Relaxed structures: P2/c YTaO4(001) on Pnma BaI2(100)

2 cells of YTaO4(001) on 1 of BaI2(100), with [100] along [010]; the film is strained by +3.5% and −1.5% in the plane and −0.7% along its normal. The learned potential PET-MAD placed the film on the substrate, for up to three pairs of terminations. DFT then relaxed up to 6 Å on each side of the interface, with the rest of the substrate held and the rest of the film rigid, and the same atoms of each slab alone.

The interface (10 Ba, 20 I, 56 O, 14 Ta and 14 Y atoms), relaxed in r2SCAN+rVV10:
114
Lattice="5.2851 0 0 0 10.6961 0 0 0 53.76" pbc="T T F"
I 1.314 3.275 6.785
I 1.319 9.797 7.072
Ba 3.964 1.342 8.264
Ba 1.319 6.674 8.615
I 3.966 4.678 9.432
I 3.97 8.885 10.312
I 1.318 1.715 10.881
I 1.321 6.096 11.984
Ba 3.964 4.068 12.949
Ba 1.321 9.416 12.917
I 3.964 0.748 13.882
I 3.964 7.145 14.919
I 1.321 3.551 15.395
I 1.321 9.948 16.432
Ba 3.964 1.28 17.397
Ba 1.321 6.629 17.365
I 3.964 4.6 18.33
I 3.964 8.899 19.367
I 1.321 1.797 19.843
I 1.321 6.096 20.88
Ba 3.964 4.068 21.845
Ba 1.321 9.416 21.813
I 3.964 0.748 22.777
I 3.962 7.128 23.808
I 1.298 3.553 24.384
I 1.367 10.077 25.3
Ba 4.079 1.294 26.288
Ba 1.28 6.68 26.427
I 3.899 4.561 27.348
I 3.964 8.641 27.638
O 4.497 1.592 29.02
O 1.083 6.889 29.143
O 1.348 4.158 29.41
O 1.289 10.185 29.367
Y 3.096 3.098 30.141
Ta 0.128 0.559 30.274
Y 2.506 8.486 30.265
Ta 0.657 5.554 30.371
O 4.181 4.91 30.818
O 4.027 10.165 30.933
O 1.541 1.587 31.313
O 1.593 6.79 31.632
O 4.346 7.454 31.631
O 4.381 2.024 31.697
O 1.562 4.218 31.948
O 1.474 9.485 32.005
Y 3.075 0.381 32.801
Ta 0.491 2.853 32.799
Y 3.185 5.781 32.837
Ta 0.352 8.183 32.839
O 4.564 4.061 33.571
O 4.486 9.439 33.629
O 1.869 2.173 34.014
O 1.762 7.543 34.14
O 4.755 1.51 34.197
O 4.671 6.843 34.223
O 2.028 4.95 34.656
O 2.028 10.298 34.656
Ta 0.798 0.767 35.447
Y 3.439 3.241 35.446
Ta 0.798 6.115 35.447
Y 3.439 8.589 35.446
O 4.85 4.95 36.236
O 4.85 10.298 36.236
O 2.146 1.488 36.719
O 2.146 6.836 36.719
O 5.043 2.178 36.785
O 5.043 7.526 36.785
O 2.341 4.063 37.268
O 2.341 9.411 37.268
Y 3.75 0.427 38.057
Ta 1.105 2.901 38.057
Y 3.75 5.775 38.057
Ta 1.105 8.249 38.057
O 5.161 4.067 38.847
O 5.161 9.415 38.847
O 2.454 2.179 39.331
O 2.454 7.527 39.331
O 0.069 1.49 39.396
O 0.069 6.838 39.396
O 2.65 4.95 39.879
O 2.65 10.298 39.879
Ta 1.42 0.767 40.669
Y 4.061 3.241 40.668
Ta 1.42 6.115 40.669
Y 4.061 8.589 40.668
O 0.187 4.95 41.458
O 0.187 10.298 41.458
O 2.774 1.539 41.871
O 2.774 6.888 41.871
O 0.375 2.151 42.079
O 0.375 7.499 42.079
O 2.923 4.136 42.489
O 2.923 9.484 42.489
Y 4.375 0.438 43.298
Ta 1.75 2.92 43.288
Y 4.375 5.786 43.298
Ta 1.75 8.269 43.288
O 0.549 4.142 44.095
O 0.549 9.49 44.095
O 3.121 2.094 44.373
O 3.121 7.442 44.373
O 0.631 1.622 44.837
O 0.631 6.97 44.837
O 3.334 4.861 45.183
O 3.334 10.209 45.183
Ta 1.985 0.647 45.906
Y 4.598 3.239 45.873
Ta 1.985 5.995 45.906
Y 4.598 8.587 45.873
O 0.848 4.819 46.766
O 0.848 10.167 46.766
O 2.909 1.816 46.97
O 2.909 7.164 46.97

The strained slab of P2/c YTaO4(001) alone (56 O, 14 Ta and 14 Y atoms), relaxed in r2SCAN+rVV10:
84
Lattice="5.2851 0 0 0 10.6961 0 0 0 32" pbc="T T F"
O 4.584 1.817 7.091
O 4.582 7.166 7.092
O 1.347 4.836 7.312
O 1.348 10.183 7.312
Ta 0.2 0.654 8.171
Y 2.872 3.243 8.177
Ta 0.199 6.003 8.171
Y 2.873 8.591 8.177
O 4.135 4.854 8.876
O 4.136 10.201 8.876
O 1.57 1.622 9.24
O 1.57 6.97 9.24
O 4.364 2.079 9.677
O 4.364 7.427 9.677
O 1.639 4.143 9.963
O 1.639 9.491 9.963
Y 3.105 0.439 10.762
Ta 0.448 2.907 10.774
Y 3.104 5.787 10.762
Ta 0.448 8.255 10.774
O 4.559 4.128 11.564
O 4.559 9.476 11.564
O 1.829 2.153 11.984
O 1.829 7.501 11.984
O 4.713 1.536 12.178
O 4.713 6.884 12.178
O 2.015 4.949 12.6
O 2.015 10.298 12.6
Ta 0.785 0.766 13.39
Y 3.426 3.24 13.389
Ta 0.785 6.114 13.39
Y 3.426 8.588 13.389
O 4.837 4.949 14.179
O 4.837 10.298 14.179
O 2.133 1.488 14.662
O 5.03 2.178 14.729
O 2.133 6.835 14.662
O 5.03 7.526 14.729
O 2.328 4.063 15.211
O 2.328 9.411 15.211
Y 3.736 0.427 16.001
Ta 1.092 2.901 16
Y 3.736 5.775 16.001
Ta 1.092 8.249 16
O 5.148 4.067 16.791
O 5.148 9.415 16.791
O 0.056 1.49 17.339
O 2.442 2.178 17.274
O 0.056 6.838 17.339
O 2.442 7.526 17.274
O 2.637 4.949 17.822
O 2.637 10.298 17.822
Ta 1.407 0.766 18.613
Y 4.048 3.24 18.611
Ta 1.407 6.114 18.613
Y 4.048 8.588 18.611
O 0.174 4.949 19.402
O 0.174 10.298 19.402
O 2.761 1.539 19.815
O 2.761 6.887 19.815
O 0.362 2.15 20.023
O 0.362 7.498 20.023
O 2.91 4.135 20.432
O 2.91 9.483 20.432
Y 4.362 0.438 21.242
Ta 1.736 2.92 21.231
Y 4.362 5.786 21.242
Ta 1.736 8.268 21.231
O 0.536 4.142 22.039
O 0.536 9.49 22.039
O 3.108 2.093 22.316
O 3.108 7.441 22.316
O 0.618 1.621 22.781
O 0.618 6.969 22.781
O 3.322 4.861 23.126
O 3.322 10.209 23.126
Ta 1.972 0.646 23.849
Y 4.585 3.238 23.816
Ta 1.972 5.994 23.849
Y 4.585 8.586 23.816
O 0.835 4.818 24.709
O 0.835 10.166 24.709
O 2.896 1.816 24.914
O 2.896 7.164 24.914

The interface (10 Ba, 20 I, 56 O, 14 Ta and 14 Y atoms), relaxed in r2SCAN+rVV10:
114
Lattice="5.2851 0 0 0 10.6961 0 0 0 53.76" pbc="T T F"
I 3.967 7.319 6.562
I 1.327 10.52 7.464
Ba 1.323 7.028 8.641
Ba 3.968 1.18 9.071
I 3.965 4.558 9.515
I 3.965 8.873 10.749
I 1.325 1.843 11.357
I 1.321 6.096 12.238
Ba 3.964 4.068 13.203
Ba 1.321 9.416 13.171
I 3.964 0.748 14.136
I 3.964 7.145 15.173
I 1.321 3.551 15.649
I 1.321 9.948 16.686
Ba 1.321 6.629 17.619
Ba 3.964 1.28 17.651
I 3.964 4.6 18.584
I 3.964 8.899 19.621
I 1.321 1.797 20.097
I 1.321 6.096 21.134
Ba 3.964 4.068 22.099
Ba 1.321 9.416 22.066
I 3.964 0.748 23.031
I 3.955 7.236 24.035
I 1.327 3.625 24.452
I 1.309 9.947 25.783
Ba 3.928 1.409 26.476
Ba 1.285 6.667 26.611
I 3.941 4.833 27.452
I 1.268 2.495 28.138
O 1.128 6.494 29.207
O 4.068 1.24 29.343
O 3.883 7.45 29.317
O 0.88 9.783 29.54
Ta 4.877 6.237 30.254
Y 2.231 8.264 30.448
Ta 5.12 0.246 30.5
Y 2.824 2.78 30.567
O 3.927 4.668 30.9
O 3.75 9.864 31.197
O 1.262 1.23 31.571
O 1.008 6.648 31.715
O 4.131 1.714 31.949
O 3.905 7.165 31.897
O 1.447 3.769 32.151
O 1.172 9.232 32.282
Ta 0.245 2.579 33.023
Y 2.784 5.458 32.975
Y 2.791 0.079 33.055
Ta 0.094 7.9 33.084
O 4.274 3.791 33.726
O 4.155 9.117 33.856
O 1.568 1.857 34.276
O 1.487 7.21 34.308
O 4.447 1.218 34.431
O 4.377 6.526 34.428
O 1.708 4.63 34.87
O 1.708 9.978 34.87
Ta 0.478 0.447 35.66
Y 3.119 2.921 35.659
Ta 0.478 5.795 35.66
Y 3.119 8.269 35.659
O 4.53 4.63 36.449
O 4.53 9.978 36.449
O 1.826 1.168 36.932
O 1.826 6.516 36.932
O 4.723 1.858 36.999
O 4.723 7.206 36.999
O 2.021 3.744 37.481
O 2.021 9.091 37.481
Y 3.43 0.107 38.271
Ta 0.785 2.582 38.27
Y 3.43 5.455 38.271
Ta 0.785 7.93 38.27
O 4.841 3.748 39.06
O 4.841 9.096 39.06
O 2.135 1.859 39.544
O 2.135 7.207 39.544
O 5.034 1.17 39.609
O 5.034 6.518 39.609
O 2.33 4.63 40.092
O 2.33 9.978 40.092
Ta 1.1 0.447 40.883
Y 3.741 2.921 40.881
Ta 1.1 5.795 40.883
Y 3.741 8.269 40.881
O 5.152 4.63 41.672
O 5.152 9.978 41.672
O 2.454 1.22 42.085
O 2.454 6.568 42.085
O 0.055 1.831 42.293
O 0.055 7.179 42.293
O 2.603 3.816 42.702
O 2.603 9.164 42.702
Y 4.055 0.118 43.512
Ta 1.429 2.601 43.501
Y 4.055 5.466 43.512
Ta 1.429 7.949 43.501
O 0.229 3.822 44.309
O 0.229 9.17 44.309
O 2.801 1.774 44.586
O 2.801 7.122 44.586
O 0.311 1.302 45.051
O 0.311 6.65 45.051
O 3.015 4.542 45.396
O 3.015 9.889 45.396
Ta 1.665 0.327 46.119
Y 4.278 2.919 46.086
Ta 1.665 5.675 46.119
Y 4.278 8.267 46.086
O 0.528 4.499 46.98
O 0.528 9.847 46.98
O 2.59 1.496 47.184
O 2.59 6.844 47.184
